Relaxed structures from a DFT study of a free-standing 4.97 nm thick (0001) film of WC (P-6m2); 35 atomic layers, both faces W-terminated

They can include metastable forms, forms that only their symmetry keeps from distorting, and reference structures, such as a clean host or a free molecule. Many lattices were held, and may come from another functional.

A film (17 C and 18 W atoms), relaxed in PBEsol:
35
Lattice="2.9164 0 0 1.4582 2.5256 0 0 0 63.3" pbc="T T F"
W 0 0 7.643
C 1.458 0.842 8.99
W 0 0 10.429
C 1.458 0.842 11.833
W 0 0 13.259
C 1.458 0.842 14.665
W 0 0 16.085
C 1.458 0.842 17.495
W 0 0 18.912
C 1.458 0.842 20.325
W 0 0 21.74
C 1.458 0.842 23.156
W 0 0 24.571
C 1.458 0.842 25.987
W 0 0 27.402
C 1.458 0.842 28.819
W 0 0 30.234
C 1.458 0.842 31.65
W 0 0 33.066
C 1.458 0.842 34.481
W 0 0 35.898
C 1.458 0.842 37.313
W 0 0 38.729
C 1.458 0.842 40.144
W 0 0 41.56
C 1.458 0.842 42.975
W 0 0 44.388
C 1.458 0.842 45.805
W 0 0 47.215
C 1.458 0.842 48.635
W 0 0 50.041
C 1.458 0.842 51.467
W 0 0 52.871
C 1.458 0.842 54.31
W 0 0 55.657

A film (17 C and 18 W atoms), relaxed in r2SCAN:
35
Lattice="2.9164 0 0 1.4582 2.5257 0 0 0 63.3" pbc="T T F"
W 0 0 7.549
C 1.458 0.842 8.904
W 0 0 10.351
C 1.458 0.842 11.76
W 0 0 13.194
C 1.458 0.842 14.605
W 0 0 16.032
C 1.458 0.842 17.448
W 0 0 18.871
C 1.458 0.842 20.29
W 0 0 21.71
C 1.458 0.842 23.13
W 0 0 24.55
C 1.458 0.842 25.97
W 0 0 27.39
C 1.458 0.842 28.81
W 0 0 30.23
C 1.458 0.842 31.65
W 0 0 33.07
C 1.458 0.842 34.49
W 0 0 35.91
C 1.458 0.842 37.33
W 0 0 38.75
C 1.458 0.842 40.17
W 0 0 41.59
C 1.458 0.842 43.01
W 0 0 44.429
C 1.458 0.842 45.852
W 0 0 47.268
C 1.458 0.842 48.695
W 0 0 50.106
C 1.458 0.842 51.54
W 0 0 52.949
C 1.458 0.842 54.396
W 0 0 55.751
